Relaxed point defects in Sc2PdGa8 (P4/mmm)

Each is one defect in a periodic cell, named by the atoms that it adds and removes. Nearby atoms may have rearranged, and its site needn't be the most stable one. Unless it was free, the lattice is the bulk crystal's, which may come from another functional.

One Sc vacancy (Ga40Pd5Sc9), relaxed in r2SCAN:
54
Lattice="-4.1828 -8.3656 0 -8.3656 4.1828 0 0 8.3656 -10.7258" pbc="T T T"
Pd -8.381 4.172 -10.695
Pd -4.172 4.175 -10.694
Pd -8.365 8.37 -10.699
Ga -8.358 2.086 -9.265
Ga -6.271 4.161 -9.283
Ga -2.087 4.183 -9.263
Ga -8.378 6.274 -9.281
Ga -4.158 6.287 -9.286
Ga -6.267 8.381 -9.285
Ga -6.192 0 -9.218
Ga -4.181 2.008 -9.213
Ga -10.546 4.174 -9.214
Ga -8.364 10.546 -9.221
Ga -6.216 2.025 -7.418
Ga -2.157 2.035 -7.419
Ga -10.51 2.159 -7.422
Ga -6.27 6.275 -7.398
Ga -2.015 6.339 -7.416
Sc -8.378 -0.011 -7.338
Sc -8.35 4.195 -7.337
Sc -4.19 4.198 -7.339
Sc -8.356 8.357 -7.338
Ga -4.181 -2.003 -5.473
Ga -6.174 0.001 -5.482
Ga -2.189 -0.001 -5.48
Ga -4.181 1.998 -5.477
Ga -8.365 -2.084 -5.359
Ga -10.466 0 -5.359
Ga -8.368 2.093 -5.384
Ga -6.265 4.185 -5.36
Ga -2.092 4.182 -5.383
Ga -8.363 6.268 -5.359
Sc -4.203 -4.172 -3.398
Sc -8.36 0.014 -3.399
Sc -4.187 -0.003 -3.403
Sc -8.372 4.165 -3.4
Sc -4.164 4.175 -3.397
Ga -10.458 -2.089 -3.329
Ga -6.286 -2.083 -3.319
Ga -10.472 2.082 -3.327
Ga -6.269 2.097 -3.327
Ga -2.088 2.085 -3.326
Ga -4.172 -6.261 -1.432
Ga -6.275 -4.179 -1.41
Ga -8.379 -2.098 -1.42
Ga -4.186 -2.103 -1.428
Ga -10.456 -0.005 -1.424
Ga -6.284 0.004 -1.434
Ga -2.098 0.007 -1.445
Ga -8.375 2.078 -1.422
Ga -4.19 2.098 -1.437
Ga -6.265 4.192 -1.43
Pd -8.371 4.188 -0.052
Pd -4.175 0.006 -0.007
